Relaxed point defects in In2AlAs3 (I-4m2)

Each is one defect in a periodic cell, named by the atoms that it adds and removes. Nearby atoms may have rearranged, and its site needn't be the most stable one. Unless it was free, the lattice is the bulk crystal's, which may come from another functional.

One interstitial In atom (Al9As27In19, charge +3), relaxed in r2SCAN+rVV10:
55
Lattice="12.587 0 0 0 12.587 0 6.2935 6.2935 8.9183" pbc="T T T"
Al 0.069 0.043 0.022
Al 4.226 0.04 0.01
Al 0.068 4.219 0.02
Al 4.229 4.212 0.009
Al 4.192 8.418 0.012
As 6.347 4.111 1.27
As 10.524 4.096 1.255
As 2.151 4.171 1.317
As 6.395 8.364 1.346
As 10.527 8.364 1.31
As 2.15 12.579 1.321
As 6.341 12.611 1.279
As 10.527 12.617 1.267
As 2.169 8.373 1.381
In 2.121 2.08 2.89
In 6.29 2.067 2.907
In 10.534 2.062 2.912
In 6.187 6.097 2.907
In 10.597 6.07 2.899
In 2.104 6.234 2.905
In 2.106 10.505 2.901
In 6.173 10.616 2.903
In 10.617 10.638 2.898
In 8.47 8.374 3.042
As 4.213 14.69 4.449
As 8.417 14.677 4.439
As 12.623 14.683 4.444
As 8.382 6.195 4.505
As 4.171 6.295 4.491
As 12.618 6.284 4.475
As 4.164 10.487 4.5
As 12.63 10.489 4.485
As 8.387 10.582 4.495
In 12.556 8.377 6.008
In 16.737 8.382 6.027
In 12.596 12.605 5.998
In 16.767 12.611 5.996
In 12.593 16.755 6.001
In 16.777 16.762 6.003
In 8.347 8.385 6.187
In 8.394 12.73 6.176
In 8.407 16.61 6.181
As 6.215 8.426 7.632
As 10.5 8.421 7.609
As 14.643 8.406 7.577
As 6.238 12.617 7.641
As 10.546 12.623 7.639
As 14.685 12.587 7.574
As 6.252 16.821 7.638
As 10.549 16.802 7.645
As 14.688 16.829 7.567
Al 14.744 14.71 8.773
Al 14.719 6.32 8.888
Al 14.722 10.496 8.879
Al 6.449 14.719 8.915

One interstitial In atom (Al9As27In19, charge +1), relaxed in r2SCAN+rVV10:
55
Lattice="12.587 0 0 0 12.587 0 6.2935 6.2935 8.9183" pbc="T T T"
Al 0.054 4.25 0.002
Al 8.39 4.251 0.011
Al 0.024 8.418 0.01
Al 8.414 8.418 0.009
Al 8.388 12.581 0.001
As 10.512 12.697 1.233
As 10.515 4.068 1.254
As 2.131 4.165 1.307
As 6.31 4.16 1.312
As 2.126 8.371 1.315
As 6.314 8.372 1.315
As 10.512 8.38 1.325
As 2.133 12.572 1.302
As 6.304 12.579 1.31
In 10.504 6.079 2.802
In 10.491 10.682 2.772
In 2.089 2.07 2.889
In 6.271 2.072 2.901
In 2.112 6.265 2.878
In 6.269 6.261 2.869
In 2.115 10.475 2.876
In 6.252 10.479 2.869
In 10.467 14.662 2.962
As 4.198 6.264 4.448
As 8.347 10.526 4.436
As 8.35 6.244 4.455
As 12.638 6.248 4.48
In 10.489 8.399 4.47
As 4.19 10.492 4.462
As 12.624 10.524 4.457
As 4.181 14.669 4.458
As 8.362 14.679 4.468
As 12.593 14.679 4.456
In 16.757 8.366 5.957
In 8.365 12.59 6.036
In 12.575 12.601 6.038
In 16.758 12.577 6.027
In 12.581 16.741 6.046
In 8.361 16.752 6.044
In 16.76 16.76 6.015
In 8.158 8.386 6.116
In 12.79 8.39 6.14
As 10.477 8.408 7.584
As 6.266 12.617 7.61
As 10.471 12.609 7.598
As 14.672 12.62 7.613
As 6.262 16.8 7.603
As 10.472 16.799 7.598
As 14.681 16.795 7.606
As 6.158 8.416 7.672
As 14.795 8.415 7.69
Al 6.347 6.289 8.91
Al 10.516 6.311 8.903
Al 10.516 10.506 8.902
Al 10.512 14.704 8.915

One interstitial In atom (Al9As27In19, charge +2, atomic moments summing to 0.6 μB), relaxed in r2SCAN+rVV10:
55
Lattice="12.587 0 0 0 12.587 0 6.2935 6.2935 8.9183" pbc="T T T"
Al 0.063 0.036 0.013
Al 4.227 0.036 0.007
Al 0.061 4.217 0.012
Al 4.231 4.219 0.007
As 6.344 4.127 1.285
As 10.53 4.11 1.276
As 2.148 4.171 1.319
As 6.302 8.373 1.297
As 10.587 8.366 1.298
As 2.147 12.577 1.322
As 6.339 12.604 1.289
As 10.533 12.61 1.284
As 2.147 8.374 1.362
In 2.118 2.079 2.897
In 6.297 2.07 2.911
In 10.518 2.065 2.921
In 6.218 6.144 2.904
In 10.602 6.115 2.901
In 2.115 6.248 2.9
In 2.11 10.492 2.897
In 6.195 10.585 2.9
In 10.611 10.602 2.901
In 8.433 8.358 2.996
As 8.412 6.174 4.526
As 4.186 6.288 4.486
As 12.634 6.277 4.483
As 4.173 10.491 4.495
As 12.636 10.496 4.489
As 8.404 10.584 4.506
As 4.212 14.688 4.456
As 8.409 14.679 4.452
As 12.617 14.684 4.454
In 12.568 8.379 6.011
In 16.754 8.382 6.025
In 12.587 12.605 6.017
In 16.767 12.605 6.012
In 12.585 16.755 6.022
In 16.776 16.763 6.018
In 8.372 8.379 6.148
In 8.387 12.696 6.136
In 8.395 16.644 6.158
As 6.244 8.42 7.621
As 10.508 8.422 7.614
As 14.659 8.407 7.585
As 6.25 12.612 7.631
As 10.517 12.617 7.623
As 14.681 12.595 7.591
As 6.259 16.816 7.635
As 10.517 16.811 7.629
As 14.685 16.819 7.588
Al 14.737 14.706 8.829
Al 14.724 6.319 8.901
Al 14.725 10.498 8.894
Al 6.426 14.721 8.906
Al 10.451 14.722 8.893

In in place of one As atom (Al9As26In19, charge -2), loosely relaxed in r2SCAN+rVV10:
54
Lattice="12.587 0 0 0 12.587 0 6.2935 6.2935 8.9183" pbc="T T T"
Al 8.433 8.438 0.03
As 10.518 4.186 1.235
As 2.142 4.178 1.265
As 6.318 4.163 1.317
As 2.129 8.392 1.337
As 6.32 8.38 1.339
As 10.54 8.394 1.339
As 2.149 12.576 1.288
As 6.316 12.583 1.317
As 10.503 12.563 1.265
In 10.458 2.092 2.822
In 2.046 2.093 2.871
In 6.248 2.077 2.932
In 10.517 6.248 2.871
In 2.061 6.253 2.877
In 6.279 6.259 2.904
In 2.062 10.507 2.905
In 6.277 10.489 2.911
In 10.519 10.51 2.907
As 8.407 6.275 4.437
As 4.17 14.681 4.447
As 8.361 14.683 4.411
As 4.173 6.274 4.456
As 12.582 6.263 4.465
As 4.177 10.506 4.476
As 8.4 10.498 4.456
As 12.585 10.456 4.503
In 12.528 14.616 4.453
In 12.566 8.34 5.979
In 8.392 8.375 6.002
In 16.748 8.379 6.011
In 8.411 12.615 6.006
In 16.738 12.616 6.042
In 8.407 16.747 6.01
In 12.577 16.721 6.038
In 16.739 16.749 6.035
In 12.583 12.553 6.094
As 6.283 8.418 7.574
As 10.486 8.415 7.595
As 14.65 8.414 7.596
As 6.297 12.638 7.576
As 10.465 12.602 7.648
As 6.291 16.817 7.577
As 10.477 16.832 7.625
As 14.663 16.824 7.646
As 14.677 12.616 7.68
Al 6.333 6.318 8.916
Al 10.504 6.309 8.914
Al 14.715 6.312 8.915
Al 6.339 10.531 8.884
Al 10.51 10.52 8.914
Al 14.713 10.516 8.916
Al 6.334 14.726 8.916
Al 10.511 14.724 8.917

In in place of one As atom (Al9As26In19, charge -1, atomic moments summing to 0.6 μB), loosely relaxed in r2SCAN+rVV10:
54
Lattice="12.587 0 0 0 12.587 0 6.2935 6.2935 8.9183" pbc="T T T"
Al 4.214 8.449 0.017
Al 8.429 8.425 0.021
As 10.517 12.506 1.242
As 2.144 4.215 1.254
As 6.323 4.176 1.321
As 10.522 4.165 1.301
As 2.12 8.396 1.341
As 6.323 8.379 1.332
As 10.533 8.355 1.33
As 2.157 12.582 1.279
As 6.327 12.585 1.323
In 10.415 1.98 2.807
In 2.073 2.121 2.812
In 6.27 2.083 2.921
In 10.511 6.25 2.907
In 2.068 6.268 2.89
In 6.281 6.27 2.906
In 2.081 10.516 2.893
In 6.286 10.484 2.903
In 10.497 10.463 2.896
As 4.177 14.688 4.429
As 8.377 14.682 4.445
As 4.179 6.278 4.456
As 8.398 6.285 4.451
As 12.59 6.272 4.483
As 4.186 10.497 4.462
As 8.398 10.496 4.457
As 12.584 10.473 4.468
In 12.573 14.667 4.454
In 8.388 8.384 6.01
In 12.573 8.365 5.992
In 16.759 8.379 6.008
In 8.366 12.596 6.018
In 16.739 12.61 6.006
In 8.417 16.767 6.02
In 16.757 16.754 6.021
In 12.469 12.512 6.106
In 12.61 16.753 6.1
As 6.281 8.42 7.581
As 10.488 8.424 7.59
As 14.664 8.42 7.592
As 6.257 12.632 7.584
As 14.654 12.62 7.612
As 6.297 16.806 7.572
As 10.483 16.841 7.634
As 10.409 12.615 7.671
As 14.704 16.828 7.657
Al 6.351 6.313 8.897
Al 10.52 6.324 8.916
Al 14.709 6.323 8.914
Al 6.327 10.526 8.892
Al 10.52 10.513 8.916
Al 14.706 10.51 8.915
Al 6.33 14.723 8.916

As in place of one Al atom (Al24As76In50, charge +2), relaxed in r2SCAN+rVV10:
150
Lattice="-10.4891 -10.4891 -8.9183 -10.4891 10.4891 -8.9183 10.4891 -10.4891 -8.9183" pbc="T T T"
In -12.561 -8.32 -23.811
In -8.42 -8.321 -23.813
As -6.295 -12.572 -22.306
As -10.49 -8.384 -22.252
As -6.293 -8.405 -22.306
In -6.295 -10.488 -20.728
In -14.675 -6.297 -20.744
In -10.489 -6.264 -20.712
In -6.304 -6.296 -20.744
As -4.199 -14.681 -19.168
As -4.195 -10.491 -19.16
As -12.59 -6.292 -19.155
As -8.387 -6.293 -19.155
As -4.201 -6.301 -19.169
As -16.769 -2.108 -19.159
As -12.588 -2.099 -19.154
As -8.393 -2.1 -19.152
As -4.213 -2.111 -19.159
As -8.383 -10.49 -19.149
Al 0.001 -16.762 -17.784
Al -4.196 -12.587 -17.838
Al 0.001 -12.591 -17.834
Al -8.388 -8.387 -17.836
Al -4.197 -8.392 -17.839
Al -12.588 -4.195 -17.835
Al -8.392 -4.197 -17.834
Al -4.213 -4.213 -17.837
Al -0.001 -4.215 -17.785
As -0.006 -0.006 -17.837
As -2.108 -16.767 -16.515
As -6.292 -12.59 -16.518
As -2.099 -12.587 -16.52
As -10.49 -8.382 -16.524
As -6.293 -8.387 -16.518
As -2.1 -8.392 -16.521
As -14.681 -4.198 -16.506
As -10.491 -4.195 -16.513
As -6.301 -4.201 -16.505
As -2.111 -4.213 -16.516
As -18.893 0.002 -16.467
As -14.706 0.002 -16.512
As -10.49 0.002 -16.514
As -6.273 0.001 -16.51
As -2.091 0.001 -16.464
In -10.488 -10.488 -14.973
In -6.264 -10.489 -14.961
In -6.297 -14.674 -14.93
In -2.099 -14.663 -14.927
In 2.097 -14.662 -14.926
In -2.089 -10.49 -14.943
In 2.089 -10.488 -14.943
In -10.49 -6.294 -14.945
In -6.297 -6.304 -14.929
In -2.099 -6.318 -14.927
In 2.096 -6.314 -14.928
In -2.074 -2.172 -14.894
In 2.068 -2.167 -14.895
In -14.681 -2.1 -14.94
In -10.491 -2.096 -14.938
In -6.302 -2.102 -14.938
In -14.68 2.103 -14.94
In -10.49 2.099 -14.938
In -6.3 2.102 -14.939
As -4.199 -14.687 -13.378
As -0.001 -14.676 -13.373
As 4.197 -14.687 -13.378
As -8.384 -10.49 -13.421
As -4.188 -10.489 -13.381
As 0 -10.488 -13.378
As 4.188 -10.489 -13.382
As -12.573 -6.293 -13.367
As -8.406 -6.293 -13.367
As -4.199 -6.29 -13.377
As -0.002 -6.3 -13.373
As 4.196 -6.291 -13.377
As -12.589 -2.098 -13.378
As -8.394 -2.099 -13.377
As -4.199 -2.082 -13.387
As -12.588 2.097 -13.378
As -8.393 2.096 -13.378
As -4.198 2.083 -13.387
As -0.003 -2.103 -13.334
In -8.322 -12.563 -11.863
In -8.323 -8.42 -11.86
In -4.175 -12.588 -11.829
In -0.002 -12.578 -11.812
In 4.17 -12.587 -11.828
In -4.175 -8.392 -11.829
In -0.001 -8.399 -11.813
In 4.172 -8.391 -11.827
In -12.59 -4.19 -11.815
In -8.387 -4.191 -11.815
In -4.186 -4.193 -11.824
In 0 -4.222 -11.794
In 4.187 -4.192 -11.825
In -12.586 -0.001 -11.817
In -8.39 -0.001 -11.817
In -4.193 0 -11.809
In 0 0.001 -11.781
In -12.591 4.188 -11.817
In -8.387 4.188 -11.816
As -10.49 -8.405 -10.287
As -6.287 4.191 -10.251
As -10.491 8.397 -10.293
As -6.28 -8.381 -10.24
As -2.099 -8.39 -10.236
As 2.097 -8.39 -10.234
As 6.278 -8.381 -10.239
As -10.488 -4.217 -10.243
As -6.287 -4.192 -10.249
As -2.101 -4.198 -10.237
As 2.104 -4.198 -10.236
As -10.487 -0.001 -10.241
As -6.291 -0.001 -10.241
As -2.104 0 -10.23
As -10.488 4.215 -10.245
Al -6.274 -10.488 -8.971
Al 6.273 -10.49 -8.972
Al -2.102 -10.488 -8.921
Al 2.102 -10.488 -8.92
Al -6.279 -6.277 -8.918
Al -2.099 -6.292 -8.916
Al 2.099 -6.292 -8.915
Al 6.279 -6.278 -8.918
Al -6.293 -2.098 -8.921
Al -2.102 -2.101 -8.918
Al 2.102 -2.101 -8.918
Al -10.489 2.102 -8.917
Al -6.292 2.099 -8.922
Al -2.101 2.103 -8.918
Al -6.279 6.279 -8.92
As -8.381 -6.278 -7.596
As -4.192 -6.287 -7.587
As -0.001 -6.291 -7.596
As 4.191 -6.287 -7.586
As -8.39 -2.097 -7.601
As -4.198 -2.1 -7.6
As -0.001 -2.103 -7.607
As -8.39 2.099 -7.602
As -4.198 2.105 -7.6
As -8.381 6.281 -7.597
In -4.194 -4.185 -6.012
In -0.001 -4.192 -6.028
In -4.223 0.002 -6.043
In -4.194 4.189 -6.012
As 2.082 -4.199 -4.451
As -2.104 0 -4.503
As -2.083 -4.197 -4.45
In -2.174 -2.072 -2.944
In -2.171 2.069 -2.942

As in place of one In atom (Al25As76In49, charge +2), relaxed in r2SCAN+rVV10:
150
Lattice="-10.4891 -10.4891 -8.9183 -10.4891 10.4891 -8.9183 10.4891 -10.4891 -8.9183" pbc="T T T"
In -8.35 -12.547 -23.841
In -8.349 -8.434 -23.84
As -6.266 -12.619 -22.292
As -6.266 -8.361 -22.291
As -10.489 -8.491 -22.195
In -6.27 -10.49 -20.806
As -10.483 -10.49 -20.742
In -14.718 -6.251 -20.74
In -10.486 -6.28 -20.679
In -6.254 -6.251 -20.742
As -8.47 -10.49 -19.253
As -4.219 -10.492 -19.168
As -12.609 -6.267 -19.17
As -8.361 -6.267 -19.171
As -16.782 -2.096 -19.16
As -12.584 -2.096 -19.17
As -8.388 -2.096 -19.171
As -4.19 -2.097 -19.16
As -4.176 -14.704 -19.143
As -4.175 -6.28 -19.143
Al -12.541 -8.343 -17.855
Al -8.432 -8.341 -17.854
Al 0.002 -16.795 -17.83
Al -4.199 -12.592 -17.847
Al -4.2 -8.39 -17.847
Al -16.79 -4.176 -17.821
Al -12.583 -4.172 -17.833
Al -8.39 -4.172 -17.833
Al -4.185 -4.177 -17.821
Al 0.002 -4.189 -17.831
As -6.322 -12.556 -16.559
As -6.322 -8.419 -16.559
As -2.077 -16.805 -16.478
As -2.102 -12.587 -16.52
As -10.488 -8.384 -16.507
As -2.102 -8.393 -16.521
As -14.683 -4.196 -16.521
As -10.487 -4.182 -16.515
As -6.293 -4.197 -16.519
As -2.077 -4.177 -16.479
As -18.879 0 -16.527
As -14.674 0.002 -16.518
As -10.487 0.003 -16.519
As -6.302 0.001 -16.517
As -2.097 -0.002 -16.527
In -14.659 -6.307 -14.966
In -6.317 -6.308 -14.965
In -2.104 -14.68 -14.938
In 2.108 -14.68 -14.939
In -6.297 -10.489 -14.94
In -2.096 -10.49 -14.941
In 2.098 -10.489 -14.941
In -10.487 -6.271 -14.932
In -2.103 -6.302 -14.939
In 2.107 -6.3 -14.939
In -14.657 -2.101 -14.95
In -10.486 -2.085 -14.932
In -6.315 -2.101 -14.947
In -2.137 -2.06 -14.923
In -14.658 2.102 -14.95
In -10.487 2.09 -14.933
In -6.315 2.101 -14.947
In -2.138 2.054 -14.923
As -4.214 -14.66 -13.403
As 0.002 -14.725 -13.389
As 4.217 -14.659 -13.403
As -8.388 -10.489 -13.38
As -4.199 -10.489 -13.389
As 0.001 -10.489 -13.381
As 4.2 -10.489 -13.388
As -12.584 -6.297 -13.383
As -8.391 -6.297 -13.381
As -4.213 -6.319 -13.404
As 0.002 -6.254 -13.39
As 4.216 -6.319 -13.405
As -12.583 -2.1 -13.372
As -8.391 -2.1 -13.371
As -4.218 -2.13 -13.371
As -12.583 2.099 -13.372
As -8.391 2.099 -13.371
As -4.219 2.128 -13.37
As 0.001 -2.001 -13.279
In -4.213 -0.002 -11.885
In -4.196 -12.579 -11.82
In 0.002 -12.602 -11.825
In 4.201 -12.58 -11.82
In -12.585 -8.391 -11.821
In -8.389 -8.392 -11.82
In -4.197 -8.398 -11.82
In 0.002 -8.376 -11.825
In 4.201 -8.398 -11.82
In -12.581 -4.202 -11.821
In -8.393 -4.201 -11.819
In -4.23 -4.24 -11.822
In 0.002 -4.211 -11.761
In 4.235 -4.239 -11.824
In -12.587 -0.001 -11.82
In -8.384 -0.001 -11.819
In -12.58 4.2 -11.822
In -8.393 4.2 -11.82
As -2.095 -8.394 -10.252
As 2.101 -8.393 -10.252
As -2.12 -4.222 -10.253
As 2.128 -4.223 -10.254
As -2.008 -0.001 -10.338
As -10.486 -8.394 -10.241
As -6.293 -8.398 -10.241
As 6.3 -8.398 -10.241
As -10.486 -4.211 -10.236
As -6.307 -4.215 -10.224
As -10.485 -0.004 -10.238
As -6.263 -0.003 -10.247
As -10.486 4.204 -10.236
As -6.307 4.209 -10.224
As -10.486 8.386 -10.242
Al -6.275 -10.491 -8.926
Al -2.088 -10.488 -8.93
Al 2.093 -10.488 -8.93
Al 6.279 -10.491 -8.925
Al -6.302 -6.316 -8.902
Al -2.095 -6.314 -8.915
Al 2.099 -6.314 -8.915
Al 6.305 -6.316 -8.901
Al -10.487 -2.105 -8.922
Al -6.285 -2.103 -8.927
Al -2.052 -2.144 -8.937
Al 2.056 -2.146 -8.937
Al -10.487 2.101 -8.922
Al -6.284 2.1 -8.928
As -8.411 -6.315 -7.559
As -4.194 -6.29 -7.602
As 0.001 -6.302 -7.597
As 4.196 -6.29 -7.601
As -8.385 -2.097 -7.602
As -4.164 -2.067 -7.64
As 0.001 -2.101 -7.589
As -8.385 2.097 -7.602
As -4.163 2.07 -7.64
As -8.409 6.314 -7.56
In -4.169 -4.181 -6.047
In 0.002 -4.216 -6.015
In 4.172 -4.18 -6.047
In -4.191 0 -6.022
In 0.001 0.001 -6.008
As -2.095 -4.193 -4.464
As 2.098 -4.193 -4.463
As -2.1 0 -4.463
In -2.096 -2.099 -2.902
In 2.1 -2.099 -2.902
Al 0.002 -0.003 -0.018
